Relaxed crystal structures

YTiNi (P4/nmm), relaxed in revTPSS:
{"group": "P4/nmm", "origin": 2, "cell": {"a": 4.278, "c": 6.242}, "sites": [["Y", "2c", 0.25, 0.25, 0.3708], ["Ti", "2a", 0.75, 0.25, 0], ["Ni", "2c", 0.25, 0.25, 0.8122]]}
